Relaxed structures: P4/mmm MnAl(201) on Fm-3m K2Se(110)

2 cells of MnAl(201) on 1 of K2Se(110), with [010] along [1-10]; the film is strained by +0.8% and −3.2% in the plane and +1.3% along its normal. The learned potential PET-MAD placed the film on the substrate, for up to three pairs of terminations. DFT then relaxed up to 6 Å on each side of the interface, with the rest of the substrate held and the rest of the film rigid, and the same atoms of each slab alone.

The interface (18 Al, 14 K, 18 Mn and 7 Se atoms), relaxed in r2SCAN+rVV10:
57
Lattice="5.3996 0 0 0 7.6361 0 0 0 43.2" pbc="T T F"
K 2.695 1.771 6.84
K 2.695 5.866 6.836
Se 5.392 7.634 6.978
Se 2.693 3.818 9.434
K 5.395 1.921 9.55
K 5.396 5.715 9.554
Se 0 0 12.201
K 2.7 1.909 12.201
K 2.7 5.727 12.201
K 0 1.909 14.901
Se 2.7 3.818 14.901
K 0 5.727 14.901
Se 0 0 17.601
K 2.7 1.909 17.601
K 2.7 5.727 17.601
K 0.007 1.936 20.239
Se 2.704 3.807 20.234
K 0.003 5.677 20.322
K 2.721 1.641 22.598
Se 0.02 7.414 23.03
K 2.708 5.217 23.363
Mn 1.327 0.183 25.26
Mn 4.109 0.181 25.26
Al 0.019 2.426 25.857
Al 2.719 2.369 25.89
Mn 1.37 4.552 26.555
Mn 4.068 4.553 26.554
Al 2.719 6.703 27.193
Al 0.019 6.689 27.27
Mn 1.362 1.22 27.875
Mn 4.076 1.22 27.875
Al 0.019 3.37 28.51
Al 2.719 3.36 28.51
Mn 1.371 5.525 29.191
Mn 4.067 5.525 29.191
Al 0.019 0.059 29.827
Al 2.719 0.061 29.814
Mn 1.37 2.225 30.475
Mn 4.068 2.225 30.475
Al 0.019 4.366 31.119
Al 2.719 4.366 31.119
Mn 1.369 6.534 31.776
Mn 4.069 6.534 31.776
Al 0.019 1.066 32.433
Al 2.719 1.066 32.433
Mn 1.369 3.235 33.09
Mn 4.069 3.235 33.09
Al 0.019 5.403 33.747
Al 2.719 5.403 33.747
Mn 1.369 7.571 34.404
Mn 4.069 7.571 34.404
Al 0.019 2.103 35.062
Al 2.719 2.103 35.062
Mn 1.369 4.271 35.719
Mn 4.069 4.271 35.719
Al 0.019 6.439 36.376
Al 2.719 6.439 36.376

The strained slab of P4/mmm MnAl(201) alone (18 Al and 18 Mn atoms), relaxed in r2SCAN+rVV10:
36
Lattice="5.3996 0 0 0 7.6361 0 0 0 25.6" pbc="T T F"
Mn 1.375 0.089 7.316
Mn 4.074 0.089 7.316
Al 0.023 2.341 7.837
Al 2.723 2.341 7.837
Mn 1.372 4.611 8.389
Mn 4.072 4.611 8.389
Al 0.023 6.682 9.295
Al 2.723 6.682 9.295
Mn 1.373 1.215 9.932
Mn 4.073 1.215 9.932
Al 0.023 3.401 10.441
Al 2.723 3.401 10.441
Mn 1.373 5.527 11.191
Mn 4.073 5.527 11.191
Al 0.023 0.057 11.86
Al 2.723 0.057 11.86
Mn 1.373 2.253 12.461
Mn 4.073 2.253 12.461
Al 0.023 4.38 13.129
Al 2.723 4.38 13.129
Mn 1.373 6.548 13.786
Mn 4.073 6.548 13.786
Al 0.023 1.08 14.443
Al 2.723 1.08 14.443
Mn 1.373 3.248 15.1
Mn 4.073 3.248 15.1
Al 0.023 5.416 15.757
Al 2.723 5.416 15.757
Mn 1.373 7.584 16.414
Mn 4.073 7.584 16.414
Al 0.023 2.116 17.071
Al 2.723 2.116 17.071
Mn 1.373 4.285 17.729
Mn 4.073 4.285 17.729
Al 0.023 6.453 18.386
Al 2.723 6.453 18.386

The interface (18 Al, 14 K, 18 Mn and 7 Se atoms), relaxed in r2SCAN+rVV10:
57
Lattice="5.3996 0 0 0 7.6361 0 0 0 43.2" pbc="T T F"
K 2.695 5.866 6.748
K 2.695 1.771 6.752
Se 5.392 7.634 6.89
Se 2.693 3.818 9.347
K 5.395 1.921 9.462
K 5.396 5.715 9.466
Se 0 0 12.113
K 2.7 1.909 12.113
K 2.7 5.727 12.113
K 0 1.909 14.813
Se 2.7 3.818 14.813
K 0 5.727 14.813
Se 0 0 17.513
K 2.7 1.909 17.513
K 2.7 5.727 17.513
K 0.012 1.953 20.169
Se 2.71 3.836 20.163
K 0.01 5.709 20.257
K 2.711 1.784 22.615
Se 0.013 7.535 22.975
K 2.713 5.358 23.291
Al 1.353 0.321 25.314
Al 4.072 0.321 25.314
Mn 0.013 2.587 25.928
Mn 2.713 2.549 25.967
Al 1.358 4.771 26.486
Al 4.068 4.771 26.487
Mn 0.013 6.903 27.233
Mn 2.713 6.864 27.207
Al 1.365 1.368 27.918
Al 4.062 1.369 27.918
Mn 0.013 3.568 28.527
Mn 2.713 3.575 28.535
Al 1.361 5.738 29.153
Al 4.065 5.738 29.153
Mn 2.713 0.243 29.859
Mn 0.013 0.253 29.852
Al 1.364 2.408 30.478
Al 4.062 2.408 30.478
Mn 0.014 4.558 31.122
Mn 2.713 4.558 31.122
Al 1.363 6.726 31.779
Al 4.063 6.726 31.779
Mn 0.014 1.258 32.436
Mn 2.713 1.258 32.436
Al 1.363 3.427 33.093
Al 4.063 3.427 33.093
Mn 0.014 5.595 33.751
Mn 2.713 5.595 33.751
Al 1.363 0.127 34.408
Al 4.063 0.127 34.408
Mn 0.014 2.295 35.065
Mn 2.713 2.295 35.065
Al 1.363 4.463 35.722
Al 4.063 4.463 35.722
Mn 0.014 6.631 36.379
Mn 2.713 6.631 36.379

The strained slab of P4/mmm MnAl(201) alone (18 Al and 18 Mn atoms), relaxed in r2SCAN+rVV10:
36
Lattice="5.3996 0 0 0 7.6361 0 0 0 25.6" pbc="T T F"
Al 1.368 0.453 7.333
Al 4.068 0.453 7.333
Mn 0.018 2.644 7.942
Mn 2.718 2.644 7.942
Al 1.368 4.896 8.452
Al 4.068 4.896 8.452
Mn 0.018 6.98 9.234
Mn 2.718 6.98 9.234
Al 1.368 1.478 9.912
Al 4.068 1.478 9.912
Mn 0.018 3.677 10.533
Mn 2.718 3.677 10.533
Al 1.368 5.835 11.164
Al 4.068 5.835 11.164
Mn 0.018 0.349 11.864
Mn 2.718 0.349 11.864
Al 1.368 2.517 12.479
Al 4.068 2.517 12.479
Mn 0.018 4.659 13.129
Mn 2.718 4.659 13.129
Al 1.368 6.827 13.786
Al 4.068 6.827 13.786
Mn 0.018 1.359 14.443
Mn 2.718 1.359 14.443
Al 1.368 3.527 15.1
Al 4.068 3.527 15.1
Mn 0.018 5.696 15.757
Mn 2.718 5.696 15.757
Al 1.368 0.228 16.414
Al 4.068 0.228 16.414
Mn 0.018 2.396 17.071
Mn 2.718 2.396 17.071
Al 1.368 4.564 17.729
Al 4.068 4.564 17.729
Mn 0.018 6.732 18.386
Mn 2.718 6.732 18.386
